Relaxed crystal structures

CuTa2Se5 (Cmcm), relaxed in r2SCAN+rVV10:
{"group": "Cmcm", "cell": {"a": 3.523, "b": 13.114, "c": 15.625}, "sites": [["Cu", "4c", 0, 0.1906, 0.25], ["Ta", "8f", 0, 0.2831, 0.6027], ["Se", "4c", 0, 0.8163, 0.25], ["Se", "8f", 0, 0.0789, 0.1326], ["Se", "8f", 0, 0.3525, 0.0545]]}

NiTa2Se3S2 (Cmcm), relaxed in r2SCAN+rVV10:
{"group": "Cmcm", "cell": {"a": 3.448, "b": 12.839, "c": 15.273}, "sites": [["Ni", "4c", 0, 0.1981, 0.25], ["Ta", "8f", 0, 0.2789, 0.6058], ["Se", "4c", 0, 0.8237, 0.25], ["Se", "8f", 0, 0.0783, 0.1358], ["S", "8f", 0, 0.3442, 0.0505]]}

NiTa2S5 (Cmcm), relaxed in PBE:
{"group": "Cmcm", "cell": {"a": 3.427, "b": 13.914, "c": 15.198}, "sites": [["Ni", "4c", 0, 0.2024, 0.25], ["Ta", "8f", 0, 0.2764, 0.6082], ["S", "4c", 0, 0.8083, 0.25], ["S", "8f", 0, 0.1024, 0.1355], ["S", "8f", 0, 0.3388, 0.0504]]}

RhTa2Se5 (Cmcm), relaxed in PBE:
{"group": "Cmcm", "cell": {"a": 3.488, "b": 14.325, "c": 15.999}, "sites": [["Rh", "4c", 0, 0.1983, 0.25], ["Ta", "8f", 0, 0.2816, 0.6099], ["Se", "4c", 0, 0.8187, 0.25], ["Se", "8f", 0, 0.0873, 0.1293], ["Se", "8f", 0, 0.3403, 0.0499]]}

BaCu4S3 (Cmcm), relaxed in r2SCAN+rVV10:
{"group": "Cmcm", "cell": {"a": 3.905, "b": 15.192, "c": 9.626}, "sites": [["Ba", "4c", 0, 0.7392, 0.25], ["Cu", "8f", 0, 0.5388, 0.1122], ["Cu", "8f", 0, 0.9335, 0.0924], ["S", "4c", 0, 0.0541, 0.25], ["S", "8f", 0, 0.3556, 0.0583]]}

NaCu4S3 (Cmcm), relaxed in PBE:
{"group": "Cmcm", "cell": {"a": 3.675, "b": 14.956, "c": 10.191}, "sites": [["Na", "4c", 0, 0.7437, 0.25], ["Cu", "8f", 0, 0.5528, 0.1032], ["Cu", "8f", 0, 0.929, 0.1077], ["S", "4c", 0, 0.0515, 0.25], ["S", "8f", 0, 0.3478, 0.0594]]}

KCu4S3 (Cmcm), relaxed in PBE:
{"group": "Cmcm", "cell": {"a": 3.68, "b": 16.858, "c": 10.051}, "sites": [["K", "4c", 0, 0.7431, 0.25], ["Cu", "8f", 0, 0.5444, 0.1087], ["Cu", "8f", 0, 0.9269, 0.0921], ["S", "4c", 0, 0.0251, 0.25], ["S", "8f", 0, 0.3555, 0.0378]]}

RbCu4S3 (Cmcm), relaxed in r2SCAN+rVV10:
{"group": "Cmcm", "cell": {"a": 3.645, "b": 16.392, "c": 10.139}, "sites": [["Rb", "4c", 0, 0.7362, 0.25], ["Cu", "8f", 0, 0.5435, 0.1045], ["Cu", "8f", 0, 0.9331, 0.1038], ["S", "4c", 0, 0.0404, 0.25], ["S", "8f", 0, 0.3612, 0.0511]]}

RbAg2Cu2Se2S (Cmcm), relaxed in PBE:
{"group": "Cmcm", "cell": {"a": 3.865, "b": 16.987, "c": 11.914}, "sites": [["Rb", "4c", 0, 0.7312, 0.25], ["Ag", "8f", 0, 0.5454, 0.0995], ["Cu", "8f", 0, 0.9285, 0.1323], ["S", "4c", 0, 0.0361, 0.25], ["Se", "8f", 0, 0.3587, 0.0675]]}

RbCu4Se3 (Cmcm), relaxed in r2SCAN+rVV10:
{"group": "Cmcm", "cell": {"a": 3.988, "b": 15.98, "c": 10.528}, "sites": [["Rb", "4c", 0, 0.7387, 0.25], ["Cu", "8f", 0, 0.5287, 0.1139], ["Cu", "8f", 0, 0.9387, 0.0957], ["Se", "4c", 0, 0.0548, 0.25], ["Se", "8f", 0, 0.3652, 0.0504]]}

RbCu4SeS2 (Cmcm), relaxed in r2SCAN+rVV10:
{"group": "Cmcm", "cell": {"a": 3.734, "b": 16.114, "c": 10.575}, "sites": [["Rb", "4c", 0, 0.7409, 0.25], ["Cu", "8f", 0, 0.5417, 0.0988], ["Cu", "8f", 0, 0.9358, 0.1027], ["Se", "4c", 0, 0.0536, 0.25], ["S", "8f", 0, 0.3654, 0.057]]}

KCu4S3 (Cmcm), relaxed in r2SCAN+rVV10:
{"group": "Cmcm", "cell": {"a": 3.643, "b": 15.794, "c": 10.062}, "sites": [["K", "4c", 0, 0.7365, 0.25], ["Cu", "8f", 0, 0.5454, 0.1039], ["Cu", "8f", 0, 0.9308, 0.1034], ["S", "4c", 0, 0.0429, 0.25], ["S", "8f", 0, 0.3553, 0.0522]]}
